Relaxed structures from a DFT study of Ge on Zr's site in HfZrO4 (P-1)

They can include metastable forms and reference structures, such as a clean host or a free molecule. Learned potentials proposed many of the starting structures, and made any amorphous part.

A periodic cell (GeHf24O96Zr23, charge -1, atomic moments summing to 0.9 μB), relaxed in r2SCAN:
144
Lattice="4.2063 -10.4216 -5.2528 -4.2767 -10.3946 5.2606 -6.9153 -0.0147 -10.4522" pbc="T T T"
Zr -3.56 -10.646 -14.145
O -2.558 -9.017 -13.04
O -4.33 -11.3 -12.253
O -4.292 -6.111 -12.26
Ge -0.64 -10.171 -12.126
Hf -3.098 -7.662 -11.552
Hf -3.112 -12.773 -11.549
O -4.86 -13.888 -11.262
O -4.864 -8.677 -11.264
O -6.732 -16.908 -10.558
O -6.725 -11.701 -10.563
O -6.705 -6.496 -10.559
O -6.671 -1.293 -10.574
O -1.601 -11.749 -10.507
O -2.143 -9.036 -10.225
O -3.932 -12.133 -9.659
O -3.916 -6.925 -9.655
O -3.923 -17.376 -9.64
Hf -5.611 -13.232 -9.371
Hf -0.506 -8.063 -9.384
Hf -5.6 -8.032 -9.363
Hf -5.591 -2.833 -9.357
Hf -5.67 -18.441 -9.345
Zr -2.68 -10.632 -8.973
Zr -7.853 -15.851 -8.908
Zr -2.73 -15.855 -8.944
Zr -7.836 -10.642 -8.921
Zr -7.817 -5.437 -8.914
Zr -2.697 -5.45 -8.949
O -4.449 -14.743 -8.654
O 0.693 -9.556 -8.67
O -4.451 -9.549 -8.656
O -4.413 -4.335 -8.649
O -1.111 -6.584 -7.966
O -6.26 -1.425 -7.977
O -6.247 -16.952 -7.944
O -6.26 -11.775 -7.947
O -1.105 -11.777 -7.937
O -6.24 -6.577 -7.942
O -6.76 -14.261 -7.708
O -1.632 -14.266 -7.729
O -6.753 -9.063 -7.706
O -1.592 -9.076 -7.691
O -6.727 -3.882 -7.701
O -3.444 -16.498 -7.017
O -8.565 -11.294 -7.003
O -3.423 -11.295 -7.027
O 1.713 -11.298 -7.041
O -8.555 -6.103 -7.001
O -3.409 -6.091 -7.015
Zr -5.145 -10.196 -6.755
Zr -5.179 -15.397 -6.733
Zr -0.019 -10.203 -6.742
Zr -5.146 -4.991 -6.733
Hf -2.291 -18.017 -6.316
Hf -7.394 -12.804 -6.298
Hf -2.258 -12.8 -6.316
Hf -7.381 -7.605 -6.289
Hf -2.238 -7.604 -6.312
O -4.024 -19.115 -6.031
O -9.108 -13.878 -6.01
O -3.975 -13.881 -6.024
O -9.084 -8.697 -5.979
O -3.958 -8.677 -6.024
O 1.17 -8.676 -6.043
O -3.948 -3.462 -6.035
O -0.713 -16.908 -5.35
O -5.835 -16.88 -5.324
O -5.811 -11.698 -5.336
O -0.689 -11.699 -5.333
O -5.805 -6.502 -5.326
O -0.673 -6.49 -5.344
O -6.304 -14.332 -5.092
O -1.165 -14.346 -5.112
O -6.277 -9.141 -5.099
O -1.146 -9.137 -5.098
O -6.263 -3.95 -5.095
O -1.136 -3.934 -5.117
O -3.041 -17.371 -4.432
O -3.011 -12.155 -4.411
O 2.123 -12.153 -4.436
O -8.139 -12.143 -4.392
O -2.989 -6.955 -4.408
O 2.139 -6.95 -4.441
O -2.967 -1.758 -4.414
Hf -4.727 -13.238 -4.13
Hf 0.413 -13.228 -4.143
Hf -4.711 -8.022 -4.126
Hf 0.427 -8.032 -4.137
Hf -4.716 -2.797 -4.13
Zr -1.839 -15.855 -3.714
Zr -6.909 -10.644 -3.715
Zr -1.812 -10.639 -3.7
Zr -1.802 -5.428 -3.697
O -3.565 -14.749 -3.422
O 1.572 -14.747 -3.436
O -8.66 -9.529 -3.365
O -3.548 -9.542 -3.42
O 1.575 -9.549 -3.439
O -3.532 -4.34 -3.424
O -0.253 -16.976 -2.731
O -5.36 -11.771 -2.719
O -0.237 -11.775 -2.724
O -5.348 -6.563 -2.711
O -0.213 -6.569 -2.727
O -0.757 -19.463 -2.501
O -5.862 -14.257 -2.469
O -0.737 -14.264 -2.493
O -5.848 -9.051 -2.481
O -0.726 -9.057 -2.486
O -0.696 -3.853 -2.492
O -2.559 -16.496 -1.792
O -2.541 -11.288 -1.78
O -7.614 -11.242 -1.764
O -2.521 -6.082 -1.782
Zr -4.286 -15.396 -1.499
Zr 0.858 -15.379 -1.512
Zr -4.27 -10.186 -1.498
Zr 0.871 -10.187 -1.517
Zr -4.251 -4.977 -1.506
Zr 0.9 -4.996 -1.518
Hf -1.386 -18.005 -1.077
Hf -1.367 -12.803 -1.077
Hf -1.35 -7.593 -1.075
Hf -1.33 -2.386 -1.071
Hf -6.506 -12.804 -1.048
O -3.092 -13.876 -0.79
O -3.074 -8.669 -0.792
O -3.053 -3.463 -0.792
O -4.928 -11.688 -0.093
O -0.3 -19.541 0.099
O -0.279 -14.334 0.123
O -5.395 -9.128 0.136
O -0.267 -9.127 0.125
O -0.239 -3.926 0.124
O -2.124 -12.147 0.823
O -2.106 -6.942 0.823
Hf -3.84 -13.222 1.116
Hf -3.826 -8.015 1.108
Zr -6.066 -10.624 1.548
O -2.67 -14.733 1.818
O -2.655 -9.525 1.817
O -4.474 -11.757 2.522
Zr -3.381 -10.176 3.737

A periodic cell (GeHf12O48Zr11, charge +2), relaxed in r2SCAN:
72
Lattice="-6.0065 5.1987 -5.2178 -6.0416 -5.2094 -5.2139 -3.3502 0.0228 10.493" pbc="T T T"
O -8.555 -0.958 -7.073
Ge -10.032 0.026 -6.78
O -11.619 1.089 -6.515
Hf -7.396 2.726 -6.368
Hf -7.333 -2.409 -6.28
O -9.123 1.494 -5.951
O -10.822 -1.12 -5.398
O -6.259 1.265 -5.13
O -6.221 -3.933 -4.952
O -11.601 1.373 -5.049
O -8.122 -1.685 -4.453
O -8.171 3.462 -4.516
Hf -9.791 -2.796 -4.109
Hf -9.817 2.365 -4.149
Zr -6.966 4.863 -3.761
Zr -12.094 -0.273 -3.656
Zr -6.93 -0.209 -3.722
O -8.623 0.944 -3.38
O -5.463 -1.558 -2.743
O -10.48 -1.352 -2.713
O -5.287 3.909 -2.73
O -10.99 1.379 -2.565
O -5.791 1.35 -2.494
O -2.576 -0.986 -1.863
O -7.654 4.276 -1.867
O -12.803 -0.924 -1.791
O -7.703 -0.803 -1.817
Zr -4.197 0.245 -1.505
Zr -9.403 0.28 -1.511
Zr -14.493 0.196 -1.438
Hf -6.418 2.848 -1.099
Hf -6.596 -2.207 -1
O -8.215 -3.415 -0.758
O -2.977 1.675 -0.758
O -8.161 1.756 -0.79
O -10.058 -1.239 -0.082
O -4.94 -1.227 -0.112
O -10.523 1.315 0.117
O -5.327 1.372 0.133
O -12.401 -1.671 0.809
O -7.292 -1.616 0.833
O -7.177 3.484 0.763
Hf -8.92 2.406 1.079
Hf -8.952 -2.803 1.151
Zr -11.167 -0.21 1.512
Zr -6.004 -0.146 1.547
O -7.79 -4.318 1.85
O -2.527 0.959 1.848
O -7.734 0.957 1.851
O -13.087 0.884 2.028
O -9.634 -1.34 2.52
O -4.427 -1.33 2.487
O -9.567 3.835 2.522
O -10.108 1.334 2.726
O -10.067 -3.867 2.846
O -4.888 1.36 2.759
O -6.761 -0.872 3.419
Zr -3.316 0.25 3.731
Zr -8.472 0.251 3.723
Hf -5.545 -2.338 4.099
Hf -5.549 2.818 4.172
O -7.247 -3.488 4.45
O -7.259 1.722 4.48
O -9.111 -1.267 5.126
O -3.983 -1.243 5.11
O -9.191 3.888 5.115
O -4.47 1.32 5.402
O -6.288 -1.685 5.993
Hf -7.944 -2.729 6.265
Hf -8.022 2.4 6.334
Zr -5.1 -0.195 6.776
O -6.845 0.901 7.081

A periodic cell (GeHf12O48Zr11, charge +2), relaxed in HSE06:
72
Lattice="-6.0065 5.1987 -5.2178 -6.0416 -5.2094 -5.2139 -3.3502 0.0228 10.493" pbc="T T T"
O -8.65 -0.881 -7.01
Ge -10.313 -0.113 -7.025
Hf -7.371 -2.377 -6.291
O -10.052 1.351 -5.799
O -10.989 -1.088 -5.496
O -6.269 -3.901 -5.071
O -6.262 1.296 -5.117
O -11.282 1.435 -5.01
O -8.086 3.431 -4.542
O -8.121 -1.704 -4.428
Hf -9.803 -2.823 -4.115
Hf -9.767 2.51 -3.929
Zr -12.049 -0.252 -3.667
Zr -6.927 -0.21 -3.697
O -8.592 0.951 -3.378
O -10.473 -1.333 -2.756
O -5.262 3.85 -2.767
O -5.358 -1.389 -2.706
O -5.776 1.332 -2.488
O -5.839 -4.024 -2.409
O -10.912 1.379 -2.416
O -7.691 4.229 -1.898
O -2.524 -0.987 -1.832
O -12.778 -0.9 -1.812
O -7.668 -0.897 -1.826
Zr -9.359 0.227 -1.483
Zr -4.21 0.211 -1.494
Zr -14.441 0.289 -1.474
Hf -6.464 -2.36 -1.099
Hf -6.466 2.809 -1.09
O -3.015 1.695 -0.78
O -8.136 -3.514 -0.743
O -8.167 1.706 -0.746
O -10.022 -1.268 -0.101
O -4.879 -1.228 -0.07
O -5.35 1.332 0.141
O -10.488 1.275 0.192
O -12.35 -1.687 0.833
O -7.216 -1.681 0.779
O -7.179 3.496 0.794
Hf -8.923 -2.789 1.117
Hf -8.908 2.39 1.117
Zr -6.042 -0.185 1.544
Zr -0.911 -0.188 1.512
Zr -11.155 -0.198 1.565
O -2.597 0.902 1.827
O -7.663 -4.236 1.872
O -7.742 0.903 1.866
O -12.9 0.881 2.044
O -9.651 -1.306 2.547
O -9.501 3.903 2.539
O -4.458 -1.284 2.571
O -10.02 -3.835 2.789
O -10.067 1.389 2.796
O -4.892 1.359 2.769
O -6.797 -0.913 3.423
Zr -8.472 0.22 3.754
Zr -3.329 0.244 3.751
Hf -10.495 2.932 4.146
Hf -5.587 -2.361 4.214
Hf -5.547 2.827 4.161
O -7.26 1.714 4.479
O -7.243 -3.52 4.572
O -9.076 3.996 5.139
O -4.002 -1.254 5.159
O -9.14 -1.243 5.164
O -4.442 1.29 5.384
O -6.332 -1.706 6.081
Hf -7.973 2.354 6.347
Hf -8.046 -2.813 6.415
Zr -5.113 -0.209 6.786
O -6.804 0.893 7.106

A periodic cell (GeHf12O48Zr11), relaxed in HSE06:
72
Lattice="-6.0065 5.1987 -5.2178 -6.0416 -5.2094 -5.2139 -3.3502 0.0228 10.493" pbc="T T T"
O -8.612 -0.896 -7.052
Ge -10.14 0.151 -6.894
Hf -7.377 -2.379 -6.299
Hf -7.416 2.753 -6.322
O -9.219 1.57 -6.023
O -10.903 -0.976 -5.489
O -6.263 1.252 -5.1
O -6.266 -3.936 -5.024
O -11.556 1.49 -4.835
O -8.136 3.455 -4.469
O -8.116 -1.708 -4.433
Hf -9.799 -2.814 -4.094
Hf -9.852 2.351 -4.085
Zr -6.919 -0.234 -3.677
Zr -12.045 -0.143 -3.684
O -8.613 0.892 -3.368
O -10.492 -1.341 -2.753
O -5.276 3.862 -2.761
O -5.361 -1.4 -2.715
O -5.8 1.347 -2.478
O -10.907 1.331 -2.383
O -5.672 -3.997 -2.306
O -7.671 4.28 -1.854
O -12.809 -0.88 -1.783
O -7.654 -0.91 -1.804
O -2.563 -0.928 -1.826
Zr -9.315 0.236 -1.471
Zr -4.24 0.238 -1.506
Zr -14.512 0.215 -1.449
Hf -6.405 2.884 -1.091
Hf -6.434 -2.421 -1.025
O -8.128 1.741 -0.754
O -3.033 1.717 -0.779
O -8.183 -3.5 -0.749
O -10.043 -1.267 -0.108
O -4.919 -1.198 -0.095
O -5.344 1.369 0.15
O -10.456 1.288 0.19
O -12.353 -1.712 0.818
O -7.291 -1.635 0.807
O -7.149 3.53 0.785
Hf -8.945 -2.809 1.124
Hf -8.886 2.416 1.122
Zr -0.894 -0.265 1.518
Zr -11.132 -0.218 1.537
Zr -6.035 -0.201 1.546
O -2.57 0.924 1.842
O -7.793 -4.299 1.886
O -12.868 0.842 1.911
O -7.724 0.929 1.875
O -9.628 -1.337 2.54
O -4.474 -1.34 2.516
O -9.583 3.854 2.536
O -10.09 -3.857 2.819
O -10.062 1.333 2.786
O -4.9 1.346 2.765
O -6.782 -0.891 3.439
Zr -3.347 0.232 3.728
Zr -8.481 0.235 3.758
Hf -5.572 2.844 4.139
Hf -5.582 -2.38 4.179
O -7.288 -3.501 4.513
O -7.278 1.725 4.466
O -4.007 -1.253 5.133
O -9.173 3.92 5.132
O -9.136 -1.267 5.157
O -4.471 1.283 5.383
O -6.322 -1.729 6.073
Hf -8.025 2.396 6.344
Hf -8.031 -2.823 6.401
Zr -5.13 -0.211 6.791
O -6.847 0.89 7.081

A periodic cell (GeHf12O48Zr11, charge -1, net moment 1 μB), relaxed in HSE06:
72
Lattice="-6.0065 5.1987 -5.2178 -6.0416 -5.2094 -5.2139 -3.3502 0.0228 10.493" pbc="T T T"
O -8.498 -0.849 -7.019
Ge -9.958 0.265 -6.866
Hf -7.37 -2.417 -6.288
Hf -7.357 2.811 -6.296
O -9.098 1.687 -6.011
O -10.957 -1.322 -5.217
O -6.281 -3.952 -5.127
O -6.256 1.254 -5.088
O -11.494 1.381 -4.924
O -8.102 -1.749 -4.4
O -8.113 3.46 -4.433
Hf -9.858 -2.798 -4.105
Hf -9.844 2.362 -4.099
Zr -12.023 -0.21 -3.681
Zr -6.921 -0.237 -3.669
O -8.628 0.869 -3.38
O -5.388 3.791 -2.76
O -10.462 -1.346 -2.657
O -5.317 -1.336 -2.714
O -5.9 -3.81 -2.56
O -5.81 1.319 -2.462
O -10.916 1.332 -2.403
O -12.796 -0.891 -1.768
O -7.639 -0.904 -1.787
O -2.527 -0.888 -1.805
O -7.666 4.315 -1.793
Zr -14.503 0.218 -1.475
Zr -9.328 0.221 -1.472
Zr -4.25 0.215 -1.497
Hf -6.435 -2.451 -1.065
Hf -6.413 2.867 -1.06
O -8.205 -3.487 -0.764
O -8.155 1.727 -0.752
O -3.061 1.743 -0.801
O -10.032 -1.267 -0.07
O -4.902 -1.268 -0.099
O -5.367 1.254 0.146
O -10.481 1.274 0.179
O -7.261 -1.685 0.82
O -7.244 3.531 0.818
O -12.353 -1.705 0.86
Hf -8.934 -2.826 1.125
Hf -8.909 2.406 1.123
Zr -11.111 -0.223 1.544
Zr -6.041 -0.229 1.537
Zr -0.885 -0.221 1.553
O -2.641 0.857 1.817
O -7.768 -4.31 1.87
O -12.85 0.896 1.906
O -7.742 0.9 1.865
O -4.484 -1.352 2.519
O -9.59 -1.345 2.543
O -9.582 3.868 2.535
O -10.082 -3.851 2.777
O -10.05 1.354 2.789
O -4.942 1.355 2.763
O -6.784 -0.89 3.456
Zr -3.353 0.229 3.714
Zr -8.478 0.238 3.759
Hf -5.591 -2.386 4.185
Hf -5.568 2.831 4.173
O -7.293 -3.501 4.507
O -7.288 1.733 4.472
O -4.03 -1.262 5.132
O -9.131 3.941 5.141
O -9.144 -1.266 5.165
O -4.479 1.279 5.378
O -6.338 -1.724 6.079
Hf -8.089 -2.806 6.377
Hf -8.048 2.4 6.375
Zr -5.152 -0.212 6.784
O -6.85 0.899 7.085

A periodic cell (GeHf12O48Zr11, charge -2), relaxed in HSE06:
72
Lattice="-6.0065 5.1987 -5.2178 -6.0416 -5.2094 -5.2139 -3.3502 0.0228 10.493" pbc="T T T"
O -8.379 -0.837 -7.027
Ge -9.996 0.236 -6.793
Hf -7.356 -2.417 -6.299
Hf -7.348 2.817 -6.289
O -9.04 1.761 -5.991
O -6.27 -3.976 -5.166
O -11.025 -1.426 -5.131
O -6.252 1.24 -5.091
O -11.504 1.381 -4.907
O -8.102 -1.765 -4.397
O -8.1 3.479 -4.415
Hf -9.858 -2.815 -4.101
Hf -9.818 2.355 -4.122
Zr -6.91 -0.257 -3.668
Zr -12.025 -0.228 -3.68
O -8.62 0.852 -3.383
O -5.478 3.706 -2.793
O -5.287 -1.34 -2.712
O -6.017 -3.746 -2.648
O -10.445 -1.354 -2.636
O -5.813 1.275 -2.456
O -10.908 1.316 -2.403
O -12.788 -0.892 -1.769
O -7.63 -0.915 -1.786
O -2.502 -0.863 -1.804
O -7.663 4.327 -1.769
Zr -14.507 0.216 -1.491
Zr -9.334 0.204 -1.472
Zr -4.245 0.202 -1.495
Hf -6.428 -2.466 -1.079
Hf -6.434 2.842 -1.058
O -8.214 -3.48 -0.78
O -8.156 1.714 -0.759
O -3.068 1.758 -0.815
O -10.04 -1.271 -0.061
O -4.891 -1.287 -0.105
O -5.366 1.212 0.139
O -10.475 1.273 0.166
O -7.254 -1.691 0.811
O -7.295 3.541 0.816
O -12.359 -1.726 0.866
Hf -8.93 -2.823 1.118
Hf -8.919 2.396 1.123
Zr -6.035 -0.245 1.53
Zr -11.141 -0.218 1.562
Zr -0.878 -0.22 1.551
O -2.671 0.817 1.803
O -12.824 0.92 1.833
O -7.773 -4.322 1.853
O -7.732 0.893 1.851
O -9.513 -1.351 2.527
O -4.479 -1.367 2.515
O -9.581 3.875 2.52
O -10.087 -3.845 2.755
O -10.03 1.365 2.782
O -4.949 1.355 2.76
O -6.766 -0.883 3.454
Zr -8.48 0.22 3.743
Zr -3.351 0.22 3.71
Hf -5.585 -2.395 4.175
Hf -5.567 2.823 4.178
O -7.304 -3.481 4.46
O -7.288 1.727 4.455
O -4.032 -1.267 5.123
O -9.108 3.937 5.129
O -9.139 -1.273 5.167
O -4.481 1.275 5.369
O -6.336 -1.717 6.065
Hf -8.08 -2.831 6.368
Hf -8.056 2.378 6.365
Zr -5.153 -0.215 6.774
O -6.852 0.89 7.078

A periodic cell (GeHf12O48Zr11, charge +1, net moment 1 μB), relaxed in HSE06:
72
Lattice="-6.0065 5.1987 -5.2178 -6.0416 -5.2094 -5.2139 -3.3502 0.0228 10.493" pbc="T T T"
O -8.635 -0.899 -7.044
Ge -10.26 -0.028 -7.016
Hf -7.38 -2.385 -6.29
O -9.21 1.464 -6.043
O -10.935 -0.998 -5.511
O -6.265 1.265 -5.111
O -6.267 -3.928 -5.021
O -11.517 1.511 -4.831
O -8.131 3.455 -4.5
O -8.121 -1.709 -4.434
Hf -9.803 -2.814 -4.098
Hf -9.877 2.409 -4.017
Zr -6.924 -0.234 -3.684
Zr -12.043 -0.134 -3.702
O -8.631 0.901 -3.429
O -10.493 -1.328 -2.767
O -5.267 3.861 -2.771
O -5.367 -1.405 -2.704
O -5.792 1.348 -2.486
O -10.901 1.353 -2.374
O -5.679 -4.011 -2.292
O -7.673 4.269 -1.873
O -2.571 -0.988 -1.831
O -12.793 -0.868 -1.791
O -7.657 -0.898 -1.815
Zr -14.474 0.25 -1.453
Zr -9.328 0.22 -1.481
Zr -4.237 0.225 -1.503
Hf -6.441 2.855 -1.081
Hf -6.441 -2.418 -1.014
O -8.148 1.732 -0.764
O -3.03 1.698 -0.778
O -8.175 -3.501 -0.741
O -10.043 -1.259 -0.111
O -4.893 -1.214 -0.083
O -5.349 1.357 0.144
O -10.461 1.288 0.193
O -12.347 -1.71 0.826
O -7.289 -1.621 0.798
O -7.157 3.531 0.784
Hf -8.946 -2.799 1.125
Hf -8.887 2.414 1.116
Zr -0.936 -0.253 1.503
Zr -11.135 -0.206 1.539
Zr -6.048 -0.187 1.547
O -2.578 0.926 1.846
O -7.773 -4.273 1.889
O -12.889 0.833 1.918
O -7.726 0.934 1.876
O -9.64 -1.328 2.545
O -4.473 -1.319 2.542
O -9.556 3.871 2.55
O -10.08 -3.856 2.822
O -10.057 1.354 2.783
O -4.894 1.355 2.767
O -6.786 -0.89 3.435
Zr -3.344 0.243 3.746
Zr -8.48 0.226 3.755
Hf -5.572 2.85 4.137
Hf -5.584 -2.367 4.202
Hf -10.628 2.849 4.159
O -7.281 -3.485 4.526
O -7.279 1.725 4.467
O -9.139 3.943 5.137
O -9.139 -1.261 5.164
O -4.003 -1.246 5.151
O -4.466 1.289 5.388
O -6.324 -1.718 6.08
Hf -7.995 2.371 6.338
Hf -8.033 -2.813 6.405
Zr -5.123 -0.207 6.792
O -6.834 0.883 7.095

A periodic cell (GeHf12O48Zr11, charge +2), relaxed in DD-RSH-CAM:
72
Lattice="-6.0065 5.1987 -5.2178 -6.0416 -5.2094 -5.2139 -3.3502 0.0228 10.493" pbc="T T T"
O -8.675 -0.9 -7.032
Ge -10.327 -0.115 -7.027
Hf -7.38 -2.373 -6.293
O -10.059 1.319 -5.778
O -11.015 -1.083 -5.519
O -6.255 -3.893 -5.063
O -6.245 1.303 -5.11
O -11.272 1.432 -5.009
O -8.097 3.44 -4.56
O -8.13 -1.686 -4.445
Hf -9.791 -2.831 -4.107
Hf -9.765 2.504 -3.93
Zr -12.059 -0.254 -3.676
Zr -6.93 -0.209 -3.695
O -8.576 0.966 -3.355
O -10.491 -1.332 -2.774
O -5.271 3.861 -2.783
O -5.373 -1.394 -2.714
O -5.757 1.334 -2.48
O -5.829 -4.036 -2.399
O -10.892 1.377 -2.406
O -7.701 4.209 -1.919
O -2.529 -0.991 -1.848
O -12.79 -0.915 -1.837
O -7.682 -0.915 -1.846
Zr -9.356 0.223 -1.48
Zr -4.204 0.212 -1.49
Zr -14.434 0.291 -1.474
Hf -6.469 -2.361 -1.098
Hf -6.472 2.808 -1.09
O -3.002 1.672 -0.755
O -8.124 -3.532 -0.72
O -8.158 1.683 -0.723
O -10.033 -1.273 -0.11
O -4.892 -1.227 -0.079
O -10.478 1.276 0.203
O -5.337 1.339 0.15
O -12.355 -1.672 0.811
O -7.226 -1.662 0.763
O -7.196 3.513 0.775
Hf -8.919 -2.788 1.12
Hf -8.907 2.389 1.12
Zr -6.045 -0.182 1.543
Zr -0.913 -0.185 1.509
Zr -11.168 -0.196 1.566
O -7.65 -4.219 1.892
O -7.725 0.923 1.889
O -2.579 0.918 1.854
O -12.9 0.886 2.061
O -9.67 -1.299 2.539
O -9.514 3.906 2.532
O -4.468 -1.281 2.559
O -10.001 -3.831 2.796
O -10.051 1.389 2.808
O -4.871 1.355 2.78
O -6.807 -0.93 3.402
Zr -8.466 0.221 3.756
Zr -3.321 0.24 3.753
Hf -10.491 2.941 4.143
Hf -5.591 -2.364 4.211
Hf -5.55 2.827 4.156
O -7.245 1.693 4.499
O -7.231 -3.537 4.591
O -9.084 4.002 5.13
O -4.015 -1.256 5.151
O -9.156 -1.238 5.156
O -4.428 1.29 5.393
O -6.342 -1.689 6.066
Hf -7.965 2.357 6.348
Hf -8.04 -2.814 6.416
Zr -5.117 -0.209 6.787
O -6.789 0.912 7.128

A periodic cell (GeHf12O48Zr11), relaxed in DD-RSH-CAM:
72
Lattice="-6.0065 5.1987 -5.2178 -6.0416 -5.2094 -5.2139 -3.3502 0.0228 10.493" pbc="T T T"
O -8.642 -0.901 -7.064
Ge -10.117 0.197 -6.862
Hf -7.392 -2.371 -6.303
Hf -7.409 2.76 -6.328
O -9.217 1.567 -5.996
O -10.943 -0.896 -5.559
O -6.252 1.25 -5.095
O -6.243 -3.944 -5.006
O -11.559 1.538 -4.79
O -8.143 3.47 -4.491
O -8.125 -1.697 -4.446
Hf -9.771 -2.847 -4.065
Hf -9.837 2.356 -4.068
Zr -6.923 -0.242 -3.677
Zr -12.051 -0.132 -3.697
Zr -6.897 4.915 -3.709
O -8.598 0.904 -3.348
O -10.518 -1.352 -2.787
O -5.346 3.816 -2.814
O -5.378 -1.408 -2.727
O -5.78 1.322 -2.463
O -10.879 1.32 -2.363
O -5.637 -4.003 -2.274
O -7.69 4.253 -1.876
O -12.82 -0.898 -1.815
O -7.669 -0.935 -1.829
O -2.572 -0.948 -1.848
Zr -9.298 0.233 -1.462
Zr -4.229 0.239 -1.501
Zr -14.502 0.218 -1.449
Hf -6.401 2.894 -1.102
Hf -6.433 -2.424 -1.016
O -3.015 1.69 -0.751
O -8.169 -3.522 -0.726
O -8.114 1.72 -0.736
O -10.063 -1.267 -0.125
O -4.937 -1.177 -0.102
O -10.438 1.287 0.207
O -5.323 1.396 0.164
O -12.369 -1.694 0.795
O -7.315 -1.601 0.781
O -7.153 3.559 0.756
Hf -8.943 -2.808 1.124
Hf -8.873 2.418 1.116
Zr -11.149 -0.218 1.533
Zr -6.046 -0.201 1.542
O -7.78 -4.276 1.909
O -12.858 0.858 1.939
O -2.551 0.924 1.877
O -7.709 0.953 1.897
O -9.662 -1.337 2.526
O -4.492 -1.343 2.509
O -9.596 3.858 2.518
O -10.073 -3.859 2.835
O -10.05 1.329 2.799
O -4.875 1.331 2.784
O -6.802 -0.919 3.408
Zr -3.335 0.223 3.745
Zr -8.478 0.232 3.759
Hf -5.582 2.844 4.131
Hf -5.586 -2.382 4.179
O -7.27 -3.526 4.536
O -7.266 1.697 4.477
O -9.154 -1.27 5.142
O -4.02 -1.259 5.125
O -9.187 3.915 5.103
O -4.454 1.283 5.399
O -6.335 -1.707 6.052
Hf -8.022 2.382 6.341
Hf -8.023 -2.826 6.404
Zr -5.137 -0.209 6.788
O -6.827 0.911 7.108

A periodic cell (GeHf12O48Zr11, charge -1, net moment 1 μB), relaxed in DD-RSH-CAM:
72
Lattice="-6.0065 5.1987 -5.2178 -6.0416 -5.2094 -5.2139 -3.3502 0.0228 10.493" pbc="T T T"
O -8.5 -0.852 -7.036
Ge -9.887 0.303 -6.878
Hf -7.373 -2.423 -6.285
Hf -7.349 2.824 -6.297
O -9.078 1.675 -5.993
O -10.989 -1.358 -5.196
O -6.272 -3.948 -5.128
O -6.244 1.255 -5.08
O -11.491 1.393 -4.907
O -8.125 3.478 -4.453
O -8.113 -1.731 -4.419
Hf -9.858 -2.8 -4.103
Hf -9.843 2.366 -4.091
Zr -12.026 -0.215 -3.684
Zr -6.925 -0.239 -3.667
O -8.617 0.885 -3.361
O -5.432 3.769 -2.778
O -10.473 -1.343 -2.657
O -5.327 -1.328 -2.723
O -5.896 -3.8 -2.569
O -10.896 1.329 -2.39
O -5.795 1.306 -2.45
O -12.81 -0.912 -1.795
O -7.653 -0.923 -1.807
O -2.54 -0.907 -1.828
O -7.681 4.3 -1.81
Zr -14.496 0.219 -1.476
Zr -9.322 0.217 -1.471
Zr -4.247 0.21 -1.493
Hf -6.44 -2.454 -1.064
Hf -6.426 2.862 -1.063
O -3.051 1.726 -0.784
O -8.193 -3.508 -0.743
O -8.146 1.707 -0.734
O -10.044 -1.268 -0.073
O -4.913 -1.275 -0.108
O -5.356 1.243 0.153
O -10.469 1.273 0.188
O -12.364 -1.684 0.844
O -7.274 -1.664 0.799
O -7.275 3.561 0.792
Hf -8.926 -2.828 1.128
Hf -8.906 2.407 1.124
Zr -11.101 -0.227 1.532
Zr -6.049 -0.229 1.534
Zr -0.893 -0.22 1.556
O -2.631 0.87 1.84
O -7.753 -4.291 1.893
O -12.825 0.926 1.928
O -7.729 0.918 1.885
O -4.5 -1.351 2.508
O -9.604 -1.344 2.532
O -9.596 3.872 2.526
O -10.069 -3.854 2.785
O -10.036 1.352 2.801
O -4.93 1.354 2.774
O -6.8 -0.911 3.432
Zr -3.35 0.23 3.714
Zr -8.471 0.238 3.759
Hf -5.599 -2.387 4.182
Hf -5.574 2.831 4.171
O -7.281 -3.524 4.53
O -7.276 1.713 4.49
O -4.047 -1.264 5.123
O -9.14 3.943 5.13
O -9.155 -1.27 5.157
O -4.466 1.281 5.386
O -6.353 -1.701 6.057
Hf -8.093 -2.799 6.375
Hf -8.045 2.395 6.379
Zr -5.159 -0.211 6.783
O -6.835 0.918 7.11
